Relaxed surfaces of Sr6CsNaNb16O32 (Pm)

Miller indices refer to the conventional cell with roughly a = 5.1 Å, b = 5.9 Å, c = 25.8 Å, beta = 94.2°. A slab's termination, or an adsorbate's site, needn't be the most stable one. Unless it was free, the lattice is the bulk crystal's, which may come from another functional.

A (001) slab (2 Cs, 2 Na, 32 Nb, 64 O and 12 Sr atoms), relaxed in r2SCAN with the first 76 atoms held:
112
Lattice="5.1056 0 0 0 11.781 0 0 0 42.1485" pbc="T T F"
O 0.124 0 13.047
O 0.124 5.891 13.047
O 2.666 1.449 13.12
O 0.133 2.945 13.096
O 2.666 4.442 13.12
O 2.666 7.339 13.12
O 0.133 8.836 13.096
O 2.666 10.332 13.12
Sr 3.629 2.945 14.876
Sr 3.629 8.836 14.876
Sr 1.595 0 14.982
Sr 1.595 5.891 14.982
O 2.563 1.494 16.737
O 2.563 4.396 16.737
O 2.563 7.385 16.737
O 2.563 10.287 16.737
O 5.091 0 16.763
O 5.103 2.945 16.797
O 5.091 5.891 16.763
O 5.103 8.836 16.797
Nb 3.413 0 18.037
Nb 3.413 5.891 18.037
Nb 0.84 1.469 18.052
Nb 3.413 2.945 18.082
Nb 0.84 4.421 18.052
Nb 0.84 7.36 18.052
Nb 3.413 8.836 18.082
Nb 0.84 10.312 18.052
O 5.091 0 19.286
O 2.556 1.455 19.33
O 0.008 2.945 19.319
O 2.556 4.435 19.33
O 5.091 5.891 19.286
O 2.556 7.346 19.33
O 0.008 8.836 19.319
O 2.556 10.326 19.33
Sr 1.666 2.945 21.109
Sr 1.666 8.836 21.109
Na 3.691 0 21.191
Na 3.691 5.891 21.191
O 0.072 0 22.974
O 2.643 1.496 22.965
O 0.11 2.945 23.012
O 2.643 4.394 22.965
O 0.072 5.891 22.974
O 2.643 7.387 22.965
O 0.11 8.836 23.012
O 2.643 10.285 22.965
Nb 1.783 0 24.193
Nb 4.356 1.467 24.234
Nb 4.356 4.423 24.234
Nb 1.783 5.891 24.193
Nb 4.356 7.358 24.234
Nb 4.356 10.314 24.234
Nb 1.788 2.945 24.292
Nb 1.788 8.836 24.292
O 0.098 0 25.488
O 0.092 2.945 25.532
O 0.098 5.891 25.488
O 0.092 8.836 25.532
O 2.638 1.439 25.558
O 2.638 4.451 25.558
O 2.638 7.33 25.558
O 2.638 10.342 25.558
Sr 3.598 2.945 27.317
Sr 3.598 8.836 27.317
Sr 1.572 0 27.413
Sr 1.572 5.891 27.413
O 5.096 0 29.213
O 2.542 1.496 29.174
O 5.084 2.945 29.226
O 2.542 4.394 29.174
O 5.096 5.891 29.213
O 2.542 7.387 29.174
O 5.084 8.836 29.226
O 2.542 10.285 29.174
Cs 4.328 4.36 8.311
Sr 0.99 10.278 8.914
O 0.135 8.854 10.539
O 2.674 10.294 10.53
O 0.131 11.756 10.509
O 2.678 1.485 10.587
O 0.11 2.961 10.589
O 2.682 4.402 10.582
O 0.101 5.872 10.558
O 2.672 7.386 10.586
Nb 1.838 0.017 11.782
Nb 4.379 1.464 11.783
Nb 1.806 2.939 11.805
Nb 4.374 4.427 11.823
Nb 1.822 5.896 11.755
Nb 4.376 7.357 11.782
Nb 1.824 8.821 11.832
Nb 4.375 10.312 11.813
Nb 3.397 5.891 30.413
Nb 3.419 0 30.476
Nb 0.829 1.497 30.497
Nb 3.393 2.943 30.535
Nb 0.823 4.407 30.509
Nb 0.823 7.373 30.509
Nb 3.393 8.838 30.534
Nb 0.829 10.284 30.497
O 5.099 0 31.709
O 2.535 1.451 31.709
O 5.097 2.951 31.731
O 5.097 8.83 31.731
O 2.535 10.331 31.709
O 2.555 4.473 31.754
O 5.046 5.891 31.76
O 2.556 7.308 31.754
Sr 3.385 5.89 33.45
Cs 1.678 0 33.939

A (12-1) slab (5 Cs, 5 Na, 80 Nb, 160 O and 30 Sr atoms), relaxed in r2SCAN with the first 97 atoms held:
280
Lattice="11.7884 0 0 -2.2579 25.5816 0 0 0 29.3394" pbc="T T F"
O 8.836 21.629 12.36
Sr 6.783 6.748 12.577
O 5.779 17.945 12.586
O -0.123 17.995 12.588
O 2.853 18.019 12.598
O 8.724 18.017 12.557
O 5.785 15.399 12.713
O -0.15 15.511 12.731
O 2.858 15.454 12.713
O 8.74 15.453 12.692
Nb 6.6 3.537 12.847
Nb 0.702 3.636 12.844
Nb 9.528 3.578 12.85
Sr 0.807 0.455 12.946
Nb 3.639 3.579 12.859
Sr 4.505 19.915 13.222
Nb 5.197 9.833 13.336
Nb -0.684 9.901 13.325
Nb 2.265 9.877 13.32
Nb 8.164 9.877 13.328
Sr 4.995 13.117 13.286
Nb 1.359 16.742 13.506
Nb 4.307 16.719 13.499
Nb 7.247 16.741 13.495
Nb 10.208 16.765 13.493
Sr 10.922 6.703 13.594
Na 4.948 0.587 13.952
Nb 0.003 23.027 13.966
Nb 2.93 23.012 13.974
Nb 5.894 23.026 13.959
Nb 8.825 23.057 13.971
O 9.662 11.123 14.096
O 3.745 11.195 14.106
O 6.628 11.2 14.078
O 0.773 8.595 14.225
O 3.73 8.635 14.245
O 9.635 8.647 14.238
O 0.789 11.205 14.174
Sr 8.638 19.861 14.242
O 6.69 8.597 14.266
O 6.578 4.986 14.449
O 3.637 4.918 14.488
O 0.718 4.989 14.507
O 9.537 4.961 14.483
O 0.685 2.396 14.592
O 3.659 2.406 14.603
O 6.603 2.398 14.633
O 9.522 2.445 14.62
Cs 8.506 13.407 14.647
O 1.477 24.302 14.747
O 4.4 24.346 14.739
O -1.477 24.347 14.769
O 7.352 24.336 14.757
O -1.502 21.757 14.871
O 1.477 21.783 14.876
O 4.413 21.759 14.908
O 7.36 21.817 14.88
Sr 2.36 6.878 15.125
O -1.569 18.149 15.146
O 1.357 18.075 15.134
O 4.301 18.147 15.105
O 7.243 18.124 15.136
O 4.317 15.583 15.24
O 1.363 15.528 15.261
O 7.216 15.641 15.279
O 10.223 15.584 15.261
Nb 2.178 3.667 15.395
Nb 5.105 3.708 15.398
Nb 11.005 3.709 15.407
Nb 8.068 3.766 15.392
Sr 8.173 0.585 15.493
Sr 0.572 13.247 15.834
Sr 0.083 20.045 15.77
Nb 0.775 9.963 15.884
Nb 3.742 10.007 15.876
Nb 6.682 10.031 15.873
Nb 9.631 10.007 15.868
Nb -0.116 16.849 16.047
Nb 2.825 16.871 16.043
Nb 5.786 16.895 16.041
Sr 6.5 6.833 16.141
Nb 8.725 16.872 16.054
Na 0.525 0.717 16.5
Nb -1.492 23.142 16.521
Nb 1.471 23.156 16.507
Nb 4.402 23.187 16.519
Nb 7.369 23.157 16.514
O 2.205 11.33 16.626
O 5.239 11.253 16.644
O -0.678 11.325 16.653
O 8.155 11.335 16.722
O 2.268 8.727 16.814
O 8.138 8.725 16.773
O -0.692 8.765 16.793
O 5.213 8.777 16.786
Sr 4.215 19.991 16.79
O 2.156 5.116 16.997
Cs 5.926 13.941 8.064
Nb -0.661 9.918 8.349
Nb 2.276 9.858 8.328
Nb 5.239 9.881 8.332
Nb 8.196 9.924 8.323
Sr 7.918 6.453 8.706
O 9.636 8.502 8.958
O 0.8 8.58 9.033
O 6.719 8.588 8.985
O 3.773 11.194 8.988
Nb 0.008 22.743 8.976
Nb 2.94 22.743 8.962
Nb 5.917 22.812 8.965
Nb 8.834 22.798 8.971
O 3.766 8.603 9.073
O 0.863 11.185 9.068
O 6.722 11.176 9.057
O 9.633 11.177 9.123
Na 2.015 0.448 9.359
Sr 5.621 19.398 9.385
O 3.628 4.642 9.491
O 0.688 4.666 9.542
O 9.53 4.863 9.543
O 6.568 2.303 9.624
O 9.519 2.313 9.622
O 6.602 4.813 9.573
O 7.348 21.441 9.647
O -1.443 24.062 9.604
O 1.472 24.116 9.568
O 4.409 24.073 9.604
O 3.666 2.133 9.71
O 0.711 2.19 9.697
O -1.474 21.512 9.728
O 4.435 21.509 9.723
O 7.376 24.059 9.681
Sr 2.595 13.191 9.835
O 1.481 21.541 9.786
Sr -0.504 6.643 9.94
O 4.347 17.647 10.087
O 7.243 17.81 10.126
O 7.301 15.17 10.247
O 1.382 17.675 10.157
O 10.194 17.719 10.157
Nb 2.172 3.448 10.275
Nb 11.029 3.426 10.262
Nb 5.112 3.536 10.273
Nb 8.059 3.499 10.287
O 4.26 15.078 10.27
O 1.378 15.179 10.333
Sr 5.325 0.406 10.414
O 10.196 15.194 10.357
Sr 8.893 13.226 10.566
Sr 8.982 19.673 10.65
Sr 3.562 6.6 10.773
Nb 9.625 9.79 10.8
Nb 0.811 9.851 10.786
Nb 3.768 9.883 10.791
Nb 6.69 9.865 10.786
Nb -0.125 16.525 10.918
Nb 2.845 16.498 10.928
Nb 8.729 16.523 10.936
Na 9.353 0.494 11.039
Nb 5.79 16.465 10.962
Nb -1.467 22.883 11.426
Nb 1.469 22.935 11.44
Nb 4.429 22.89 11.422
Nb 7.361 22.872 11.448
Sr 1.275 19.644 11.456
O 5.211 8.526 11.611
O 8.145 8.546 11.624
O 2.29 8.598 11.609
O -0.733 11.051 11.569
O 2.316 11.141 11.564
O 8.181 11.099 11.616
O -0.665 8.514 11.658
O 5.217 11.133 11.657
O 2.197 4.831 11.929
O 11.008 4.855 11.914
O 5.12 2.288 12.046
O 8.087 2.299 12.028
O 8.06 4.791 11.967
O 5.117 4.856 11.956
O 2.151 2.325 12.076
O 11.021 2.305 12.067
O -0.012 24.209 12.192
O 2.954 24.214 12.208
O 5.906 24.164 12.178
O 8.834 24.197 12.18
O 2.927 21.636 12.306
O 5.904 21.646 12.313
O 0.014 21.682 12.312
Cs 0.662 13.204 12.392
O 5.108 5.094 17.039
O 10.987 5.042 17.063
O 8.076 5.114 17.073
O 2.171 2.534 17.207
O 8.046 2.531 17.153
O 11.023 2.487 17.212
O 5.087 2.576 17.19
O 2.917 24.445 17.324
O -0.017 24.451 17.317
O 5.881 24.46 17.316
O 8.845 24.457 17.339
O -0.021 21.888 17.444
O 2.933 21.948 17.397
O 5.884 21.897 17.416
O 8.813 21.914 17.427
O -0.125 18.235 17.696
O 8.739 18.164 17.744
O 2.806 18.262 17.727
O 5.803 18.274 17.736
Cs 4.136 13.487 17.795
O 8.722 15.625 17.764
O -0.082 15.676 17.772
O 5.782 15.735 17.778
O 2.8 15.785 17.795
Nb 6.577 3.845 17.945
Nb 9.524 3.8 17.937
Nb 0.687 3.855 17.942
Nb 3.64 3.91 17.925
Sr 9.719 7.083 17.924
Sr 3.758 0.67 18.176
Nb 5.214 10.117 18.422
Nb -0.689 10.233 18.456
Nb 2.271 10.199 18.451
Nb 8.139 10.162 18.454
Nb 7.255 16.91 18.569
Nb 10.206 16.896 18.566
Nb 1.36 16.977 18.573
Nb 4.302 16.997 18.59
Sr 7.437 20.147 18.571
Sr 2.029 7.049 18.699
Sr 8.052 13.423 18.778
O 0.804 11.466 18.997
O 6.684 11.436 19.062
O 9.586 11.539 19.058
Nb 2.938 23.23 19.078
Nb 8.823 23.223 19.099
Nb -0.04 23.267 19.1
Nb 5.873 23.25 19.093
Na 7.699 0.741 19.166
Sr 11.073 0.77 19.243
O 3.752 8.741 19.18
O 6.676 8.904 19.212
O 0.793 9.005 19.177
O 9.648 9.049 19.23
O 3.747 11.229 19.217
Sr -0.256 20.092 19.395
O 0.68 5.241 19.631
O 9.512 5.2 19.584
O 3.616 2.689 19.689
O 6.589 2.659 19.74
O 6.56 5.222 19.656
O 3.664 5.305 19.721
O 1.46 24.439 19.748
O 4.39 24.442 19.724
O -1.511 24.528 19.697
O 7.321 24.575 19.668
O 9.514 2.635 19.801
O 0.687 2.694 19.789
O 1.462 21.883 19.838
O 4.39 21.945 19.79
O -1.487 22.031 19.833
O 7.335 22.082 19.869
Sr 5.358 7.307 20.165
O 7.28 15.617 20.304
O 4.3 15.719 20.307
O -1.599 18.221 20.33
O 7.265 18.183 20.31
Nb 5.102 3.92 20.404
Nb 2.164 3.978 20.411
Nb 8.049 3.98 20.399
Nb 10.994 4.021 20.41
O 1.35 15.73 20.353
O 10.21 15.661 20.358
O 4.311 18.247 20.436
O 1.38 18.333 20.43
Sr 3.086 20.356 20.758
Cs 0.042 13.122 21.006
Nb 5.792 16.904 21.018
Nb 8.739 16.917 21.021
Nb 2.834 16.921 21.055
Nb -0.121 16.963 21.053

A (10-1) slab (3 Cs, 3 Na, 48 Nb, 96 O and 18 Sr atoms), relaxed in r2SCAN with the first 97 atoms held:
168
Lattice="5.8905 0 0 0 25.681 0 0 0 33.8268" pbc="T T F"
O 1.449 18.217 12.717
O 4.442 18.217 12.717
Na 0 0.668 12.917
O 1.46 15.661 12.966
O 4.43 15.661 12.966
Nb 0 23.184 12.961
Nb 2.945 23.228 12.956
O 0 11.34 13.224
O 2.945 11.267 13.205
Nb 1.467 3.763 13.269
Nb 4.423 3.763 13.269
O 0 8.792 13.501
O 2.945 8.803 13.487
Sr 2.945 20.061 13.496
O 0 5.097 13.986
O 2.945 5.14 13.975
O 0 2.593 14.215
O 2.945 2.635 14.248
Nb 1.478 10.158 14.205
Nb 4.413 10.158 14.205
Cs 2.945 13.644 14.304
O 0 24.596 14.503
O 2.945 24.632 14.522
Nb 1.466 17.076 14.557
Nb 4.424 17.076 14.557
O 0 22.087 14.76
O 2.945 22.122 14.768
Sr 0 7.162 15.257
O 0 18.404 15.274
O 2.945 18.454 15.278
O 0 15.867 15.526
Nb 1.469 23.455 15.478
Nb 4.421 23.455 15.478
O 2.945 15.983 15.562
Nb 0 3.98 15.793
Nb 2.945 4.078 15.788
O 1.417 11.61 15.805
O 4.473 11.61 15.805
Sr 2.945 0.9 15.991
O 1.496 9.012 16.043
O 4.394 9.012 16.043
O 1.439 5.425 16.506
O 4.451 5.425 16.506
Sr 0 20.478 16.541
Nb 2.945 10.441 16.747
Sr 0 13.664 16.669
O 1.496 2.845 16.774
O 4.394 2.845 16.774
Nb 0 10.374 16.769
Nb 0 17.312 17.095
Nb 2.945 17.357 17.082
O 1.455 24.901 17.056
O 4.435 24.901 17.056
Sr 2.945 7.271 17.282
O 1.494 22.323 17.326
O 4.396 22.323 17.326
O 1.449 18.735 17.796
O 4.442 18.735 17.796
Na 0 1.186 17.996
O 1.46 16.18 18.045
O 4.43 16.18 18.045
Nb 0 23.702 18.04
Nb 2.945 23.746 18.035
Nb 1.467 4.281 18.348
Nb 4.423 4.281 18.348
O 2.945 11.785 18.285
O 0 11.859 18.303
O 0 9.31 18.58
O 2.945 9.321 18.566
Sr 2.945 20.579 18.575
O 0 5.615 19.065
O 2.945 5.658 19.055
O 0 3.111 19.295
O 2.945 3.153 19.328
Nb 1.478 10.676 19.284
Nb 4.413 10.676 19.284
Cs 2.945 14.162 19.383
Nb 1.466 17.594 19.636
Nb 4.424 17.594 19.636
O 0 25.114 19.583
O 2.945 25.15 19.601
O 0 22.605 19.839
O 2.945 22.64 19.847
Sr 0 7.68 20.336
O 0 18.922 20.353
O 2.945 18.972 20.358
O 0 16.385 20.606
O 2.945 16.501 20.642
Nb 1.469 23.974 20.558
Nb 4.421 23.974 20.558
Nb 0 4.498 20.873
Nb 2.945 4.597 20.868
O 1.417 12.128 20.884
O 4.473 12.128 20.884
Sr 2.945 1.418 21.07
O 1.496 9.531 21.122
O 4.394 9.531 21.122
Nb 1.474 3.254 8.315
Nb 4.416 3.254 8.315
O 2.945 4.578 8.836
O 0 4.606 8.872
O 0 2.085 9.105
O 2.945 2.064 9.16
Nb 1.505 16.589 9.593
Nb 4.386 16.589 9.593
Sr 0 6.747 10.175
O 0 17.919 10.16
O 2.945 17.91 10.168
O 0 15.359 10.347
O 2.945 15.397 10.385
Nb 0 3.478 10.746
Nb 2.945 3.559 10.734
O 1.415 11.054 10.873
O 4.476 11.054 10.873
Sr 2.945 0.319 11.054
O 1.474 8.472 11.069
O 4.417 8.472 11.069
Sr 0 12.985 11.329
O 1.434 4.913 11.42
O 4.456 4.913 11.42
Sr 0 20.06 11.488
Nb 2.945 9.938 11.636
O 1.498 2.323 11.696
O 4.393 2.323 11.696
Nb 0 9.83 11.691
Nb 0 16.797 12.037
Nb 2.945 16.82 12.029
O 1.474 24.394 12.084
O 4.416 24.394 12.084
Sr 2.945 6.784 12.224
O 1.473 21.792 12.355
O 4.417 21.792 12.355
O 1.471 5.963 21.47
O 4.419 5.963 21.47
Sr 0 20.947 21.603
O 1.482 3.357 21.717
O 4.408 3.357 21.717
Nb 0 10.92 21.817
Nb 2.945 10.986 21.806
Sr 0 14.543 22.089
O 1.455 25.4 22.146
O 4.436 25.4 22.146
Nb 0 17.81 22.194
Nb 2.945 17.82 22.156
Sr 2.945 7.704 22.338
O 1.501 22.813 22.403
O 4.39 22.813 22.403
Na 0 1.767 22.823
O 1.474 19.215 22.804
O 4.417 19.215 22.804
O 1.439 16.568 22.991
O 4.452 16.568 22.991
Nb 0 24.192 23.091
Nb 2.945 24.228 23.092
O 0 12.419 23.478
O 2.945 12.395 23.493
Sr 2.945 20.977 23.611
O 2.945 9.848 23.657
O 0 9.872 23.692
Nb 1.467 11.177 24.265
Nb 4.424 11.177 24.265
O 0 25.639 24.687
O 2.945 25.613 24.734
Cs 2.945 15.183 24.959
O 0 23.136 24.98
O 2.945 23.103 24.967
Nb 1.461 24.459 25.513
Nb 4.429 24.459 25.513

A (10-1) slab (4 Cs, 4 Na, 64 Nb, 128 O and 24 Sr atoms), relaxed in r2SCAN with the first 99 atoms held:
224
Lattice="5.8905 0 0 0 25.681 0 0 0 38.906" pbc="T T F"
Sr 0 7.162 15.257
O 0 18.404 15.274
O 2.945 18.454 15.278
O 0 15.867 15.526
Nb 1.469 23.455 15.478
Nb 4.421 23.455 15.478
O 2.945 15.983 15.562
Nb 0 3.98 15.793
Nb 2.945 4.078 15.788
O 1.417 11.61 15.805
O 4.473 11.61 15.805
Sr 2.945 0.9 15.991
O 1.496 9.012 16.043
O 4.394 9.012 16.043
O 1.439 5.425 16.506
O 4.451 5.425 16.506
Sr 0 20.478 16.541
Nb 2.945 10.441 16.747
Sr 0 13.664 16.669
O 1.496 2.845 16.774
O 4.394 2.845 16.774
Nb 0 10.374 16.769
Nb 0 17.312 17.095
Nb 2.945 17.357 17.082
O 1.455 24.901 17.056
O 4.435 24.901 17.056
Sr 2.945 7.271 17.282
O 1.494 22.323 17.326
O 4.396 22.323 17.326
O 1.449 18.735 17.796
O 4.442 18.735 17.796
Na 0 1.186 17.996
O 1.46 16.18 18.045
O 4.43 16.18 18.045
Nb 0 23.702 18.04
Nb 2.945 23.746 18.035
Nb 1.467 4.281 18.348
Nb 4.423 4.281 18.348
O 2.945 11.785 18.285
O 0 11.859 18.303
O 0 9.31 18.58
O 2.945 9.321 18.566
Sr 2.945 20.579 18.575
O 0 5.615 19.065
O 2.945 5.658 19.055
O 0 3.111 19.295
O 2.945 3.153 19.328
Nb 1.478 10.676 19.284
Nb 4.413 10.676 19.284
Cs 2.945 14.162 19.383
Nb 1.466 17.594 19.636
Nb 4.424 17.594 19.636
O 0 25.114 19.583
O 2.945 25.15 19.601
O 0 22.605 19.839
O 2.945 22.64 19.847
Sr 0 7.68 20.336
O 0 18.922 20.353
O 2.945 18.972 20.358
O 0 16.385 20.606
O 2.945 16.501 20.642
Nb 1.469 23.974 20.558
Nb 4.421 23.974 20.558
Nb 0 4.498 20.873
Nb 2.945 4.597 20.868
O 1.417 12.128 20.884
O 4.473 12.128 20.884
Sr 2.945 1.418 21.07
O 1.496 9.531 21.122
O 4.394 9.531 21.122
O 1.439 5.943 21.585
O 4.451 5.943 21.585
Sr 0 20.997 21.621
Sr 0 14.182 21.748
Nb 0 10.892 21.848
Nb 2.945 10.959 21.826
O 1.496 3.363 21.853
O 4.394 3.363 21.853
O 1.455 25.419 22.136
O 4.435 25.419 22.136
Nb 0 17.831 22.174
Nb 2.945 17.875 22.161
Sr 2.945 7.79 22.362
O 1.494 22.841 22.405
O 4.396 22.841 22.405
O 1.449 19.253 22.875
O 4.442 19.253 22.875
Na 0 1.705 23.076
O 1.46 16.698 23.124
O 4.43 16.698 23.124
Nb 0 24.22 23.119
Nb 2.945 24.265 23.114
Nb 1.467 4.8 23.428
Nb 4.423 4.8 23.428
O 2.945 12.304 23.364
O 0 12.377 23.382
O 2.945 9.839 23.646
O 0 9.828 23.659
Sr 2.945 21.098 23.655
Nb 1.474 3.23 8.327
Nb 4.416 3.23 8.327
O 2.945 4.558 8.84
O 0 4.583 8.875
O 0 2.066 9.124
O 2.945 2.046 9.178
Nb 1.505 16.584 9.59
Nb 4.385 16.584 9.59
O 0 17.918 10.142
O 2.945 17.912 10.148
Sr 0 6.721 10.167
O 0 15.357 10.351
O 2.945 15.401 10.396
Nb 2.945 3.551 10.746
Nb 0 3.467 10.76
O 1.414 11.024 10.852
O 4.476 11.024 10.852
Sr 2.945 0.318 11.071
O 1.473 8.44 11.065
O 4.418 8.44 11.065
Sr 0 12.945 11.276
O 1.434 4.908 11.424
O 4.457 4.908 11.424
Sr 0 20.061 11.47
Nb 2.945 9.906 11.619
O 1.498 2.321 11.713
O 4.392 2.321 11.713
Nb 0 9.799 11.683
Nb 0 16.817 12.032
Nb 2.945 16.848 12.023
O 1.473 24.387 12.081
O 4.418 24.387 12.081
Sr 2.945 6.77 12.227
O 1.473 21.785 12.354
O 4.417 21.785 12.354
O 1.44 18.238 12.702
O 4.451 18.238 12.702
Nb 2.945 23.213 12.95
Na 0 0.632 12.97
O 1.462 15.701 12.959
O 4.428 15.701 12.959
Nb 0 23.184 12.953
O 2.945 11.216 13.174
O 0 11.294 13.203
Nb 1.467 3.768 13.284
Nb 4.424 3.768 13.284
O 0 8.794 13.51
O 2.945 8.809 13.477
Sr 2.945 20.089 13.516
O 0 5.104 13.986
O 2.945 5.144 13.984
O 0 2.586 14.219
O 2.945 2.626 14.249
Nb 1.479 10.149 14.2
Nb 4.412 10.149 14.2
Cs 2.945 13.631 14.206
O 0 24.576 14.498
O 2.945 24.614 14.513
Nb 1.468 17.087 14.563
Nb 4.422 17.087 14.563
O 0 22.104 14.761
O 2.945 22.136 14.774
O 0 6.12 24.148
O 2.945 6.159 24.132
O 0 3.653 24.388
O 2.945 3.691 24.406
Nb 1.479 11.191 24.36
Nb 4.412 11.191 24.36
Cs 2.945 14.674 24.52
Nb 1.463 18.12 24.708
Nb 4.427 18.12 24.708
O 0 25.63 24.669
O 2.945 25.661 24.684
O 0 23.102 24.91
O 2.945 23.141 24.919
Sr 0 8.175 25.404
O 0 19.426 25.445
O 2.945 19.475 25.451
Nb 1.469 24.468 25.623
Nb 4.422 24.468 25.623
O 0 16.936 25.659
O 2.945 17.032 25.692
Nb 0 5.025 25.974
Nb 2.945 5.126 25.957
O 1.434 12.622 25.958
O 4.456 12.622 25.958
Sr 2.945 1.961 26.118
O 1.503 10.062 26.224
O 4.388 10.062 26.224
O 1.472 6.493 26.558
O 4.419 6.493 26.558
Sr 0 21.455 26.688
O 1.484 3.881 26.807
O 4.406 3.881 26.807
Nb 0 11.441 26.902
Nb 2.945 11.504 26.893
O 1.458 0.224 27.204
O 4.433 0.224 27.204
Sr 0 15.085 27.17
Nb 2.945 18.326 27.231
Nb 0 18.323 27.272
Sr 2.945 8.236 27.438
O 1.501 23.317 27.477
O 4.389 23.317 27.477
Na 0 2.271 27.899
O 1.475 19.721 27.891
O 4.416 19.721 27.891
O 1.438 17.065 28.055
O 4.453 17.065 28.055
Nb 0 24.703 28.155
Nb 2.945 24.739 28.154
O 0 12.955 28.547
O 2.945 12.931 28.566
Sr 2.945 21.488 28.693
O 0 10.41 28.785
O 2.945 10.383 28.755
Nb 1.465 11.719 29.349
Nb 4.425 11.719 29.349
O 0 0.479 29.744
O 2.945 0.452 29.791
Cs 2.945 15.699 30.045
O 2.945 23.624 30.037
O 0 23.658 30.051
Nb 1.462 24.984 30.576
Nb 4.429 24.984 30.576
